Relaxed structures from a DFT study of these cases:
- bis(cyclopentadienyl)cobalt adsorbed on a full inhibitor layer of (dimethylamino)trimethylsilane (bound by SiMe3(NMe2) + H* → SiC3H9* + C2H7N; 2.8 per nm²) on amorphous SiO2 with 4.1 OH per nm²
- the reaction O-H* + CoCp2 → O-Co(C5H5)* + CpH (CoCp2 = bis(cyclopentadienyl)cobalt) at a full inhibitor layer of (dimethylamino)trimethylsilane (bound by SiMe3(NMe2) + H* → SiC3H9* + C2H7N; 2.8 per nm²) on amorphous SiO2 with 4.1 OH per nm²
- the reaction O-[C3H9Si]* + CoCp2 → O-Co(C5H5)* + [C3H9Si]C5H5 (CoCp2 = bis(cyclopentadienyl)cobalt) at a full inhibitor layer of (dimethylamino)trimethylsilane (bound by SiMe3(NMe2) + H* → SiC3H9* + C2H7N; 2.8 per nm²) on amorphous SiO2 with 4.1 OH per nm²
- bis(cyclopentadienyl)cobalt adsorbed on a full inhibitor layer of (dimethylamino)trimethylsilane (bound by SiMe3(NMe2) + H* → SiC3H9* + C2H7N; 2.8 per nm²), less one molecule per cell, on amorphous SiO2 with 4.1 OH per nm²
- the reaction O-H* + CoCp2 → O-Co(C5H5)* + CpH (CoCp2 = bis(cyclopentadienyl)cobalt) at a full inhibitor layer of (dimethylamino)trimethylsilane (bound by SiMe3(NMe2) + H* → SiC3H9* + C2H7N; 2.8 per nm²), less one molecule per cell, on amorphous SiO2 with 4.1 OH per nm²
- the reaction O-[C3H9Si]* + CoCp2 → O-Co(C5H5)* + [C3H9Si]C5H5 (CoCp2 = bis(cyclopentadienyl)cobalt) at a full inhibitor layer of (dimethylamino)trimethylsilane (bound by SiMe3(NMe2) + H* → SiC3H9* + C2H7N; 2.8 per nm²), less one molecule per cell, on amorphous SiO2 with 4.1 OH per nm²

They can include metastable forms and reference structures, such as a clean host or a free molecule. Learned potentials proposed many of the starting structures, and made any amorphous part.

A slab (C22CoH54O60Si33, net moment 1 μB), relaxed in r2SCAN+rVV10 with the first 34 atoms held:
170
Lattice="12.0481 0 0 -0.1842 12.0409 0 0 0 30" pbc="T T F"
H 6.495 8.504 6
H 1.397 2.37 6.221
H 5.891 4.253 6.189
H 11.44 11.547 6.236
O 0.269 11.591 6.618
O 0.771 2.226 6.933
O 8.161 3.645 7.092
H 10.633 4.226 7.212
Si 6.606 3.958 7.436
Si 6.571 8.685 7.449
Si 0.771 0.764 7.654
O 7.192 10.182 7.744
H 2.94 4.14 7.884
Si 9.444 3.98 8.027
O 5.941 2.668 8.148
O 7.549 7.546 8.092
O 5.076 8.57 8.086
O 2.237 0.405 8.21
O 6.488 5.182 8.481
O 9.145 0.083 8.704
O 11.695 0.874 8.784
O 9.067 5.368 8.81
O 3.884 10.753 8.875
O 9.703 2.679 8.951
Si 7.654 6.183 8.968
Si 7.948 10.878 9.001
Si 3.326 0.06 9.346
Si 10.2 1.178 9.301
Si 4.285 9.267 9.312
O 8.806 9.659 9.647
O 2.968 8.441 9.835
O 6.863 11.426 10.101
O 5.329 9.28 10.562
O 2.308 11.819 10.685
Si 3.004 4.302 9.327
O 2.994 5.896 9.467
O 4.466 1.167 9.662
Si 5.349 2.523 9.653
O 4.373 3.753 9.984
O 1.799 3.584 10.139
O 7.301 6.453 10.516
Si 2.837 7.023 10.584
O 6.54 2.649 10.747
O 10.334 1.105 10.909
Si 9.22 9.499 11.216
O 1.393 6.774 11.294
O 11.747 3.269 11.548
O 10.689 10.05 11.538
O 4.134 7.031 11.579
O 9.036 3.2 11.732
Si 1.315 3.309 11.663
O 9.025 7.977 11.696
Si 7.114 11.486 11.72
Si 10.446 2.388 11.91
Si 7.692 7.088 11.936
Si 4.982 8.392 11.908
Si 7.595 2.478 11.954
Si 2.013 0.288 12.138
O 7.893 0.895 12.063
O 8.206 10.382 12.095
O 1.993 1.924 12.211
O 0.322 11.854 12.395
O 6.425 7.967 12.514
O 1.734 4.565 12.632
Si 1.175 6.097 12.768
O 5.925 11.223 12.792
O 4.019 9.249 12.868
Si 11.381 10.675 12.864
O 8.017 5.982 13.05
O 2.766 11.598 13.247
O 10.672 1.914 13.424
O 7.041 2.9 13.418
O 11.745 6.034 13.444
O 0.198 9.428 13.439
O 1.93 7.201 13.701
O 10.326 11.378 13.9
Si 3.383 10.265 13.951
Si 1.142 8.483 14.364
Si 5.935 11.343 14.437
Si 10.177 0.832 14.516
H 4.203 3.486 14.546
Si 8.338 6.23 14.631
H 1.478 2.304 14.73
H 5.109 4.998 14.688
H 6.709 7.745 14.741
O 6.048 0.873 14.794
O 8.617 1.188 14.811
Si 7.211 1.988 14.763
O 9.732 7.061 14.753
Si 11.246 6.536 14.934
O 2.336 9.436 14.865
O 4.543 10.718 14.964
H 1.048 11.503 15.134
C 4.518 4.265 15.245
O 7.144 10.587 15.17
O 7.118 7.072 15.296
O 8.612 4.876 15.429
O 0.131 7.799 15.427
H 3.616 4.771 15.601
H 0.646 3.5 15.721
H 7.924 4.24 15.697
C 1.246 2.59 15.76
O 10.917 1.038 15.918
O 6.939 2.952 16.037
O 11.383 5.381 16.034
H 9.593 8.989 16.124
H 2.195 2.822 16.245
C 1.074 11.65 16.213
H 10.117 10.66 16.34
H 2.122 11.665 16.519
Si 0.379 1.177 16.599
Si 5.501 3.582 16.669
C 9.451 9.888 16.724
H 0.61 10.781 16.688
Si 7.686 10.442 16.756
H 4.33 1.399 16.932
H 6.463 8.295 17.155
H 10.039 2.973 17.32
H 3.59 9.194 17.303
H 8.479 0.761 17.369
H 6.572 5.711 17.358
H 6.743 0.47 17.547
C 4.596 2.236 17.583
C 7.732 0.024 17.666
Si 11.06 5.23 17.663
C 6.614 9.236 17.682
H 9.765 9.667 17.747
H 8.859 4.168 17.844
H 9.321 6.993 17.822
H 1.241 8.005 17.792
C 5.997 4.924 17.85
H 5.64 9.669 17.916
H 3.675 2.635 18.017
C 9.883 3.824 17.985
H 1.187 4.1 18.101
H 10.927 7.675 18.097
C 2.91 9.471 18.094
H 5.095 5.386 18.26
H 1.301 5.847 18.339
C 10.292 6.808 18.288
C 1.644 8.835 18.35
C 0.213 1.326 18.445
H 5.202 1.854 18.408
C 0.663 4.973 18.493
H 7.1 9.01 18.637
H 6.577 4.534 18.69
H 7.683 11.864 18.733
H 11.643 0.505 18.817
H 11.84 2.263 18.8
H 1.206 1.205 18.888
H 9.978 3.473 19.016
C 3.06 10.555 18.991
H 3.905 11.223 19.056
H 10.132 6.739 19.368
C 1.042 9.486 19.441
H 5.386 7.409 19.526
H 0.545 4.839 19.572
H 3.171 5.883 19.751
H 0.105 9.225 19.91
C 1.952 10.507 19.885
Co 2.919 8.701 20.012
C 4.616 7.525 20.273
C 3.429 6.714 20.388
H 1.79 11.166 20.726
C 4.592 8.493 21.297
C 2.671 7.191 21.475
H 5.323 9.268 21.465
H 1.715 6.816 21.806
C 3.347 8.345 21.986
H 3.002 8.965 22.8

A slab (C22CoH54O60Si33, net moment 1 μB), relaxed in r2SCAN+rVV10 with the first 34 atoms held:
170
Lattice="12.0481 0 0 -0.1842 12.0409 0 0 0 30" pbc="T T F"
H 6.495 8.504 6
H 1.397 2.37 6.221
H 5.891 4.253 6.189
H 11.44 11.547 6.236
O 0.269 11.591 6.618
O 0.771 2.226 6.933
O 8.161 3.645 7.092
H 10.633 4.226 7.212
Si 6.606 3.958 7.436
Si 6.571 8.685 7.449
Si 0.771 0.764 7.654
O 7.192 10.182 7.744
H 2.94 4.14 7.884
Si 9.444 3.98 8.027
O 5.941 2.668 8.148
O 7.549 7.546 8.092
O 5.076 8.57 8.086
O 2.237 0.405 8.21
O 6.488 5.182 8.481
O 9.145 0.083 8.704
O 11.695 0.874 8.784
O 9.067 5.368 8.81
O 3.884 10.753 8.875
O 9.703 2.679 8.951
Si 7.654 6.183 8.968
Si 7.948 10.878 9.001
Si 3.326 0.06 9.346
Si 10.2 1.178 9.301
Si 4.285 9.267 9.312
O 8.806 9.659 9.647
O 2.968 8.441 9.835
O 6.863 11.426 10.101
O 5.329 9.28 10.562
O 2.308 11.819 10.685
Si 3.005 4.3 9.327
O 2.997 5.895 9.466
O 4.466 1.166 9.662
Si 5.351 2.521 9.653
O 4.374 3.752 9.985
O 1.799 3.583 10.14
O 7.302 6.451 10.517
Si 2.838 7.022 10.582
O 6.54 2.645 10.749
O 10.335 1.104 10.908
Si 9.216 9.498 11.217
O 1.395 6.773 11.292
O 10.685 10.049 11.543
O 11.748 3.265 11.555
O 4.134 7.03 11.578
O 9.039 3.198 11.732
Si 1.316 3.307 11.664
O 9.024 7.976 11.696
Si 7.112 11.488 11.718
Si 10.446 2.383 11.913
Si 7.691 7.087 11.937
Si 4.981 8.392 11.908
Si 7.598 2.477 11.956
Si 2.009 0.285 12.137
O 7.897 0.893 12.066
O 8.198 10.379 12.096
O 1.993 1.921 12.213
O 0.317 11.853 12.396
O 6.424 7.968 12.513
O 1.737 4.564 12.631
Si 1.179 6.097 12.765
O 5.911 11.234 12.778
O 4.019 9.247 12.87
Si 11.38 10.672 12.868
O 8.014 5.985 13.057
O 2.758 11.593 13.248
O 10.667 1.906 13.428
O 7.048 2.899 13.421
O 11.748 6.034 13.438
O 0.201 9.427 13.442
O 1.933 7.201 13.698
O 10.325 11.371 13.908
Si 3.38 10.263 13.952
Si 1.144 8.479 14.366
Si 5.928 11.347 14.422
Si 10.176 0.825 14.523
H 4.189 3.434 14.522
H 5.109 4.941 14.611
Si 8.338 6.247 14.636
H 1.499 2.274 14.741
H 6.736 7.789 14.735
O 6.05 0.874 14.792
O 8.618 1.187 14.826
Si 7.213 1.988 14.768
O 9.741 7.063 14.752
Si 11.251 6.531 14.93
O 2.338 9.43 14.87
O 4.539 10.724 14.961
O 7.139 10.574 15.133
C 4.511 4.234 15.194
H 1.048 11.485 15.159
O 7.135 7.116 15.296
O 8.597 4.899 15.448
O 0.137 7.791 15.429
H 3.613 4.761 15.531
H 0.646 3.48 15.701
H 7.911 4.256 15.702
C 1.251 2.575 15.763
O 10.92 1.03 15.923
O 6.934 2.956 16.038
O 11.387 5.369 16.023
H 9.592 9.014 16.119
C 1.075 11.639 16.237
H 2.192 2.822 16.256
H 10.051 10.691 16.429
H 2.124 11.657 16.541
Si 0.38 1.169 16.611
Si 5.486 3.594 16.643
Si 7.617 10.381 16.734
H 0.614 10.773 16.717
C 9.398 9.881 16.751
H 5.804 8.663 16.864
H 4.318 1.416 16.956
H 10.033 2.976 17.321
H 6.51 5.763 17.282
H 8.289 0.72 17.361
H 3.66 9.281 17.409
H 6.58 0.322 17.603
C 4.588 2.265 17.587
C 6.518 9.107 17.557
Si 11.075 5.224 17.655
C 7.415 11.978 17.676
H 8.867 4.182 17.849
C 5.956 4.973 17.792
H 9.351 6.996 17.809
H 1.306 8.038 17.75
H 9.678 9.622 17.776
H 3.669 2.672 18.02
C 9.889 3.829 17.986
H 7.113 8.286 17.963
H 1.203 4.092 18.089
H 10.96 7.673 18.073
H 5.042 5.422 18.191
C 2.938 9.51 18.177
H 1.318 5.84 18.318
C 10.322 6.811 18.276
C 1.677 8.856 18.347
H 5.201 1.902 18.415
H 5.953 9.555 18.378
C 0.199 1.331 18.453
C 0.681 4.967 18.478
H 6.544 4.616 18.641
H 7.606 11.771 18.734
H 11.606 0.525 18.823
H 11.843 2.278 18.8
H 1.184 1.19 18.909
H 9.986 3.478 19.017
C 3.029 10.586 19.111
H 3.858 11.269 19.218
H 10.165 6.754 19.357
C 1.05 9.436 19.465
H 0.567 4.838 19.558
H 5.342 7.373 19.571
H 3.136 5.841 19.811
H 0.106 9.138 19.899
C 1.897 10.499 19.951
Co 2.908 8.692 20.063
C 4.57 7.497 20.315
C 3.402 6.672 20.446
H 1.684 11.127 20.803
C 4.57 8.459 21.362
C 2.631 7.194 21.5
H 5.317 9.219 21.531
H 1.667 6.837 21.827
C 3.338 8.325 22.046
H 2.994 8.941 22.863

A slab (C22CoH54O60Si33, net moment 1 μB), relaxed in r2SCAN+rVV10 with the first 34 atoms held:
170
Lattice="12.0481 0 0 -0.1842 12.0409 0 0 0 30" pbc="T T F"
H 6.495 8.504 6
H 1.397 2.37 6.221
H 5.891 4.253 6.189
H 11.44 11.547 6.236
O 0.269 11.591 6.618
O 0.771 2.226 6.933
O 8.161 3.645 7.092
H 10.633 4.226 7.212
Si 6.606 3.958 7.436
Si 6.571 8.685 7.449
Si 0.771 0.764 7.654
O 7.192 10.182 7.744
H 2.94 4.14 7.884
Si 9.444 3.98 8.027
O 5.941 2.668 8.148
O 7.549 7.546 8.092
O 5.076 8.57 8.086
O 2.237 0.405 8.21
O 6.488 5.182 8.481
O 9.145 0.083 8.704
O 11.695 0.874 8.784
O 9.067 5.368 8.81
O 3.884 10.753 8.875
O 9.703 2.679 8.951
Si 7.654 6.183 8.968
Si 7.948 10.878 9.001
Si 3.326 0.06 9.346
Si 10.2 1.178 9.301
Si 4.285 9.267 9.312
O 8.806 9.659 9.647
O 2.968 8.441 9.835
O 6.863 11.426 10.101
O 5.329 9.28 10.562
O 2.308 11.819 10.685
Si 3.003 4.301 9.328
O 2.998 5.896 9.464
O 4.467 1.166 9.663
Si 5.351 2.522 9.654
O 4.371 3.75 9.987
O 1.796 3.588 10.143
O 7.299 6.457 10.515
Si 2.839 7.022 10.581
O 6.541 2.65 10.75
O 10.332 1.104 10.909
Si 9.215 9.498 11.217
O 1.397 6.771 11.291
O 10.686 10.046 11.537
O 11.747 3.263 11.559
O 4.136 7.029 11.576
O 9.039 3.197 11.742
Si 1.315 3.309 11.668
O 9.023 7.977 11.7
Si 7.11 11.49 11.718
Si 10.446 2.38 11.918
Si 7.693 7.083 11.938
Si 4.983 8.389 11.908
Si 7.595 2.48 11.96
Si 2.005 0.288 12.135
O 7.893 0.896 12.066
O 8.198 10.382 12.097
O 1.995 1.924 12.215
O 0.308 11.864 12.384
O 6.423 7.957 12.522
O 1.733 4.565 12.638
Si 1.178 6.099 12.766
O 5.907 11.236 12.776
O 4.018 9.249 12.866
Si 11.384 10.673 12.858
O 8.026 5.966 13.038
O 2.741 11.592 13.254
O 10.674 1.897 13.431
O 7.04 2.902 13.423
O 11.743 6.047 13.428
O 0.224 9.438 13.423
O 1.933 7.198 13.704
Si 3.378 10.263 13.948
O 10.327 11.359 13.905
Si 1.145 8.482 14.362
Si 5.922 11.355 14.42
Si 10.17 0.813 14.518
Si 8.357 6.169 14.623
H 4.186 3.515 14.656
O 6.039 0.882 14.791
O 8.612 1.177 14.81
Si 7.211 1.988 14.768
H 1.541 2.141 14.828
H 5.087 5.031 14.798
O 9.73 7.03 14.764
H 6.657 7.6 14.759
Si 11.257 6.533 14.929
O 2.34 9.431 14.872
O 4.532 10.733 14.957
O 7.136 10.592 15.136
O 7.117 6.961 15.315
H 1.112 11.411 15.297
C 4.519 4.283 15.359
O 8.669 4.797 15.375
O 0.117 7.817 15.416
H 7.978 4.195 15.706
C 1.288 2.453 15.846
H 0.718 3.381 15.77
H 3.625 4.775 15.755
O 10.906 0.999 15.926
O 11.441 5.37 16.012
O 6.955 2.939 16.054
H 9.492 8.912 16.166
H 2.228 2.667 16.356
H 10.02 10.58 16.392
C 0.991 11.523 16.374
Si 0.332 1.095 16.679
Si 5.543 3.573 16.738
Si 7.592 10.399 16.741
H 0.412 10.668 16.729
C 9.345 9.809 16.766
H 1.988 11.464 16.819
H 4.366 1.395 16.996
H 6.469 8.213 17.111
H 8.42 0.701 17.34
H 2.755 9.107 17.328
H 10.127 2.999 17.354
H 6.623 5.693 17.443
C 6.41 9.209 17.548
H 5.38 9.566 17.461
H 6.689 0.44 17.581
C 4.642 2.225 17.652
Si 11.19 5.246 17.658
C 7.488 12.017 17.666
H 8.978 4.232 17.85
H 9.635 9.582 17.795
C 6.092 4.878 17.938
H 9.445 6.996 17.876
C 9.991 3.863 18.006
H 1.331 4.12 18.036
H 11.066 7.689 18.046
H 3.727 2.635 18.089
H 1.448 5.875 18.222
C 10.442 6.829 18.291
C 2.53 8.69 18.298
C 0.821 5.002 18.427
H 5.213 5.304 18.43
C 0.059 1.298 18.511
H 5.24 1.833 18.477
H 6.636 9.124 18.616
H 6.735 4.457 18.715
H 7.663 11.819 18.728
H 11.217 0.739 18.811
H 11.984 2.327 18.84
H 4.4 7.622 18.849
H 0.503 9.526 18.751
H 0.909 0.872 19.049
H 10.068 3.526 19.043
H 3.1 0.271 19.101
C 3.393 7.918 19.103
C 1.345 8.925 19.063
H 10.348 6.784 19.38
H 5.291 11.112 19.388
H 0.75 4.9 19.513
C 3.232 11.728 19.951
Co 2.93 9.664 20.147
C 4.486 11.109 20.105
C 2.706 7.597 20.33
C 1.424 8.177 20.282
H 3.113 7.014 21.143
H 0.675 8.149 21.058
C 2.439 11.433 21.119
C 4.453 10.38 21.339
H 1.426 11.766 21.29
H 5.253 9.767 21.726
C 3.22 10.657 22.003
H 2.905 10.256 22.953

A slab (C12H44O60Si33), relaxed in r2SCAN+rVV10 with the first 34 atoms held:
149
Lattice="12.0481 0 0 -0.1842 12.0409 0 0 0 27.5" pbc="T T F"
H 6.495 8.504 6
H 1.397 2.37 6.221
H 5.891 4.253 6.189
H 11.44 11.547 6.235
O 0.269 11.591 6.618
O 0.771 2.226 6.933
O 8.161 3.645 7.092
H 10.633 4.226 7.212
Si 6.606 3.958 7.436
Si 6.571 8.685 7.449
Si 0.771 0.764 7.654
O 7.192 10.182 7.743
H 2.94 4.14 7.884
Si 9.444 3.98 8.027
O 5.941 2.668 8.148
O 7.549 7.546 8.092
O 5.076 8.57 8.086
O 2.237 0.405 8.21
O 6.488 5.182 8.481
O 9.145 0.083 8.704
O 11.695 0.874 8.784
O 9.067 5.368 8.81
O 3.884 10.753 8.875
O 9.703 2.679 8.951
Si 7.654 6.183 8.968
Si 7.948 10.878 9
Si 3.326 0.06 9.347
Si 10.2 1.178 9.301
Si 4.285 9.267 9.312
O 8.806 9.659 9.647
O 2.968 8.441 9.835
O 6.863 11.426 10.101
O 5.329 9.28 10.562
O 2.308 11.819 10.685
Si 3.005 4.3 9.327
O 3 5.895 9.466
O 4.467 1.166 9.662
Si 5.352 2.521 9.654
O 4.373 3.75 9.986
O 1.798 3.587 10.142
O 7.298 6.454 10.515
Si 2.839 7.022 10.581
O 6.542 2.648 10.749
O 10.333 1.102 10.909
Si 9.212 9.497 11.218
O 1.395 6.774 11.289
O 10.683 10.042 11.541
O 11.747 3.262 11.556
O 4.132 7.032 11.58
O 9.042 3.197 11.737
Si 1.315 3.308 11.665
O 9.019 7.976 11.698
Si 7.11 11.49 11.718
Si 10.447 2.379 11.917
Si 7.687 7.085 11.937
Si 4.98 8.393 11.909
Si 7.598 2.479 11.957
Si 2 0.286 12.133
O 7.894 0.895 12.067
O 8.197 10.381 12.097
O 1.992 1.922 12.212
O 0.304 11.861 12.38
O 6.421 7.963 12.518
O 1.732 4.564 12.634
Si 1.175 6.098 12.762
O 5.906 11.238 12.774
O 4.017 9.251 12.869
Si 11.381 10.671 12.86
O 8.015 5.973 13.044
O 2.731 11.589 13.256
O 10.673 1.899 13.431
O 7.05 2.906 13.422
O 11.741 6.045 13.424
O 0.218 9.436 13.429
O 1.931 7.197 13.7
O 10.328 11.362 13.907
Si 3.373 10.264 13.951
Si 1.145 8.48 14.362
Si 5.917 11.359 14.417
Si 10.177 0.816 14.522
H 4.182 3.464 14.602
Si 8.343 6.206 14.626
H 5.109 4.965 14.693
H 6.687 7.691 14.746
O 6.044 0.887 14.783
O 8.62 1.184 14.819
Si 7.217 1.991 14.766
H 1.529 2.17 14.771
O 9.73 7.046 14.752
Si 11.25 6.536 14.921
O 2.339 9.427 14.874
O 4.526 10.745 14.955
O 7.124 10.592 15.138
C 4.519 4.254 15.277
O 7.12 7.035 15.303
H 1.093 11.386 15.3
O 8.632 4.847 15.41
O 0.122 7.806 15.417
H 3.63 4.779 15.636
H 0.692 3.399 15.715
H 7.943 4.223 15.704
C 1.283 2.484 15.789
O 10.922 1.001 15.927
O 6.949 2.947 16.047
O 11.411 5.371 16.008
H 9.456 8.896 16.185
H 2.224 2.722 16.286
H 10 10.562 16.381
C 1.026 11.55 16.375
Si 0.362 1.122 16.653
Si 5.518 3.58 16.693
Si 7.573 10.411 16.748
C 9.32 9.804 16.772
H 0.48 10.708 16.806
H 2.046 11.528 16.766
H 4.353 1.4 16.966
H 6.287 8.298 17.067
H 10.09 2.966 17.315
H 8.451 0.697 17.367
H 6.578 5.72 17.361
H 6.704 0.485 17.537
C 4.616 2.238 17.615
Si 11.119 5.228 17.642
C 6.377 9.254 17.582
H 5.383 9.705 17.647
C 7.486 12.036 17.661
H 8.925 4.175 17.831
H 9.375 6.985 17.814
H 9.616 9.594 17.802
C 6.044 4.916 17.871
H 3.692 2.642 18.04
C 9.945 3.821 17.976
H 1.303 4.179 18.009
H 10.978 7.661 18.127
H 5.164 5.357 18.347
H 1.334 5.921 18.289
C 10.34 6.791 18.289
H 5.214 1.859 18.446
C 0.745 5.012 18.439
C 0.151 1.357 18.488
H 6.718 9.053 18.602
H 6.684 4.518 18.661
H 7.608 11.831 18.729
H 11.949 2.368 18.797
H 11.42 0.686 18.861
H 1.087 1.077 18.98
H 10.034 3.475 19.009
H 10.163 6.697 19.364
H 0.662 4.844 19.516

A slab (C12H44O60Si33), relaxed in r2SCAN+rVV10 with the first 34 atoms held:
149
Lattice="12.0481 0 0 -0.1842 12.0409 0 0 0 27.5" pbc="T T F"
H 6.495 8.504 6
H 1.397 2.37 6.221
H 5.891 4.253 6.189
H 11.44 11.547 6.235
O 0.269 11.591 6.618
O 0.771 2.226 6.933
O 8.161 3.645 7.092
H 10.633 4.226 7.212
Si 6.606 3.958 7.436
Si 6.571 8.685 7.449
Si 0.771 0.764 7.654
O 7.192 10.182 7.743
H 2.94 4.14 7.884
Si 9.444 3.98 8.027
O 5.941 2.668 8.148
O 7.549 7.546 8.092
O 5.076 8.57 8.086
O 2.237 0.405 8.21
O 6.488 5.182 8.481
O 9.145 0.083 8.704
O 11.695 0.874 8.784
O 9.067 5.368 8.81
O 3.884 10.753 8.875
O 9.703 2.679 8.951
Si 7.654 6.183 8.968
Si 7.948 10.878 9
Si 3.326 0.06 9.347
Si 10.2 1.178 9.301
Si 4.285 9.267 9.312
O 8.806 9.659 9.647
O 2.968 8.441 9.835
O 6.863 11.426 10.101
O 5.329 9.28 10.562
O 2.308 11.819 10.685
Si 3.003 4.305 9.332
O 2.994 5.899 9.483
O 4.469 1.166 9.663
Si 5.356 2.521 9.659
O 4.372 3.75 9.985
O 1.793 3.606 10.156
O 7.307 6.456 10.519
Si 2.84 7.029 10.597
O 6.541 2.648 10.767
O 10.344 1.102 10.906
Si 9.223 9.487 11.204
O 1.409 6.788 11.334
O 10.709 10.027 11.446
O 11.752 3.271 11.59
O 4.136 7.042 11.591
Si 1.32 3.328 11.683
O 9.029 7.972 11.705
Si 7.123 11.48 11.715
O 9.056 3.184 11.751
Si 10.461 2.364 11.931
Si 7.698 7.08 11.947
Si 4.985 8.402 11.918
Si 7.61 2.468 11.968
Si 2.008 0.312 12.127
O 7.907 0.884 12.062
O 8.216 10.375 12.088
O 2.003 1.942 12.216
O 0.313 11.875 12.352
O 6.424 7.954 12.526
O 1.748 4.577 12.659
Si 1.206 6.113 12.811
Si 11.412 10.645 12.764
O 5.922 11.223 12.773
O 4.012 9.264 12.875
O 8.043 5.962 13.046
O 2.757 11.64 13.245
O 0.284 9.414 13.279
O 10.694 1.84 13.431
O 7.094 2.872 13.45
O 11.783 6.05 13.501
O 1.963 7.219 13.75
O 10.313 11.266 13.798
Si 3.376 10.307 13.938
Si 1.159 8.536 14.321
Si 5.936 11.333 14.417
Si 10.214 0.7 14.472
Si 8.397 6.131 14.632
H 4.31 3.365 14.671
H 5.201 4.89 14.712
O 6.098 0.856 14.801
O 8.674 1.103 14.82
Si 7.288 1.94 14.781
O 9.748 7.022 14.782
H 6.669 7.52 14.79
O 2.296 9.534 14.866
Si 11.289 6.604 14.976
O 4.526 10.761 14.953
O 7.114 10.516 15.13
C 4.636 4.181 15.322
O 7.145 6.89 15.342
O 8.764 4.759 15.365
O 0.094 7.951 15.379
H 8.099 4.141 15.716
H 3.74 4.695 15.682
O 11.03 0.727 15.831
H 1.813 2.027 15.92
O 7.071 2.883 16.081
O 11.559 5.566 16.171
H 9.889 10.261 16.291
H 0.529 3.143 16.396
H 9.265 8.624 16.441
H 1.599 11.251 16.387
C 1.119 2.285 16.727
Si 5.659 3.548 16.741
C 9.193 9.631 16.848
Si 7.472 10.296 16.757
Si 0.03 0.821 17.093
H 4.417 1.413 17.092
H 6.19 8.179 17.068
H 0.253 10.419 17.165
C 0.873 11.319 17.196
H 8.329 0.591 17.338
H 2.225 6.659 17.252
H 2.246 4.9 17.43
H 6.779 5.67 17.382
H 5.201 9.605 17.424
C 6.199 9.171 17.518
H 6.591 0.349 17.553
H 1.716 2.585 17.59
C 4.743 2.252 17.71
C 7.385 11.921 17.664
Si -0.038 5.798 17.762
C 1.824 5.823 17.832
C 6.226 4.884 17.897
H 11.655 8.266 17.89
H 9.524 9.605 17.889
H 3.853 2.713 18.146
H 1.431 11.303 18.137
H 5.361 5.35 18.376
H 10.231 7.376 18.436
C 11.323 7.388 18.441
H 5.347 1.868 18.534
H 10.228 4.281 18.5
C 11.046 0.933 18.64
H 10.274 1.7 18.58
H 11.789 3.473 18.638
H 6.409 9.05 18.585
H 6.859 4.467 18.684
H 7.539 11.735 18.732
C 11.277 4.422 18.771
H 10.365 12.012 18.794
H 2.176 5.936 18.861
H 11.657 1.134 19.523
H 11.644 7.496 19.482
H 11.315 4.676 19.833
